Relaxed crystal structures

Rb2TlAsF6 (Fm-3m), relaxed in r2SCAN+rVV10:
{"group": "Fm-3m", "cell": {"a": 9.228}, "sites": [["Rb", "8c", 0.25, 0.25, 0.25], ["Tl", "4a", 0, 0, 0], ["As", "4b", 0.5, 0.5, 0.5], ["F", "24e", 0.279, 0, 0]]}

Rb2InAlF6 (Fm-3m), relaxed in r2SCAN+rVV10:
{"group": "Fm-3m", "cell": {"a": 8.762}, "sites": [["Rb", "8c", 0.25, 0.25, 0.25], ["In", "4a", 0, 0, 0], ["Al", "4b", 0.5, 0.5, 0.5], ["F", "24e", 0.2932, 0, 0]]}

Rb2ScInF6 (Fm-3m), relaxed in r2SCAN+rVV10:
{"group": "Fm-3m", "cell": {"a": 9.107}, "sites": [["Rb", "8c", 0.25, 0.25, 0.25], ["In", "4a", 0, 0, 0], ["Sc", "4b", 0.5, 0.5, 0.5], ["F", "24e", 0.2795, 0, 0]]}

Rb2ScGaF6 (Fm-3m), relaxed in r2SCAN+rVV10:
{"group": "Fm-3m", "cell": {"a": 8.899}, "sites": [["Rb", "8c", 0.25, 0.25, 0.25], ["Ga", "4a", 0, 0, 0], ["Sc", "4b", 0.5, 0.5, 0.5], ["F", "24e", 0.2744, 0, 0]]}

Rb2YInF6 (Fm-3m), relaxed in r2SCAN+rVV10:
{"group": "Fm-3m", "cell": {"a": 9.398}, "sites": [["Rb", "8c", 0.25, 0.25, 0.25], ["In", "4a", 0, 0, 0], ["Y", "4b", 0.5, 0.5, 0.5], ["F", "24e", 0.2709, 0, 0]]}

Rb2LuInF6 (Fm-3m), relaxed in r2SCAN+rVV10:
{"group": "Fm-3m", "cell": {"a": 9.318}, "sites": [["Rb", "8c", 0.25, 0.25, 0.25], ["In", "4a", 0, 0, 0], ["Lu", "4b", 0.5, 0.5, 0.5], ["F", "24e", 0.2731, 0, 0]]}

Rb2LuInF6 (R-3), relaxed in r2SCAN+rVV10:
{"group": "R-3", "cell": {"a": 6.674, "c": 15.236}, "sites": [["Rb", "6c", 0, 0, 0.2446], ["Lu", "3a", 0, 0, 0], ["In", "3b", 0, 0, 0.5], ["F", "18f", 0.0505, 0.4389, 0.7476]]}

Rb2LuInF6 (I4/m), relaxed in r2SCAN+rVV10:
{"group": "I4/m", "cell": {"a": 6.407, "c": 9.494}, "sites": [["Rb", "4d", 0, 0.5, 0.25], ["Lu", "2a", 0, 0, 0], ["In", "2b", 0, 0, 0.5], ["F", "4e", 0, 0, 0.2244], ["F", "8h", 0.299, 0.1427, 0]]}

Rb2MgSnF6 (Fm-3m), relaxed in r2SCAN+rVV10:
{"group": "Fm-3m", "cell": {"a": 8.667}, "sites": [["Rb", "8c", 0.25, 0.25, 0.25], ["Sn", "4a", 0, 0, 0], ["Mg", "4b", 0.5, 0.5, 0.5], ["F", "24e", 0.271, 0, 0]]}

Rb2LuInF6 (R3), relaxed in r2SCAN+rVV10:
{"group": "R3", "cell": {"a": 6.788, "c": 14.642}, "sites": [["Lu", "3a", 0, 0, 0], ["Rb", "3a", 0, 0, 0.4845], ["Rb", "3a", 0, 0, 0.7394], ["In", "3a", 0, 0, 0.2286], ["F", "9b", 0.2962, 0.2163, 0.9274], ["F", "9b", 0.7665, 0.7757, 0.1044]]}

Rb2CaSnF6 (Fm-3m), relaxed in r2SCAN+rVV10:
{"group": "Fm-3m", "cell": {"a": 9.092}, "sites": [["Rb", "8c", 0.25, 0.25, 0.25], ["Sn", "4a", 0, 0, 0], ["Ca", "4b", 0.5, 0.5, 0.5], ["F", "24e", 0.2568, 0, 0]]}
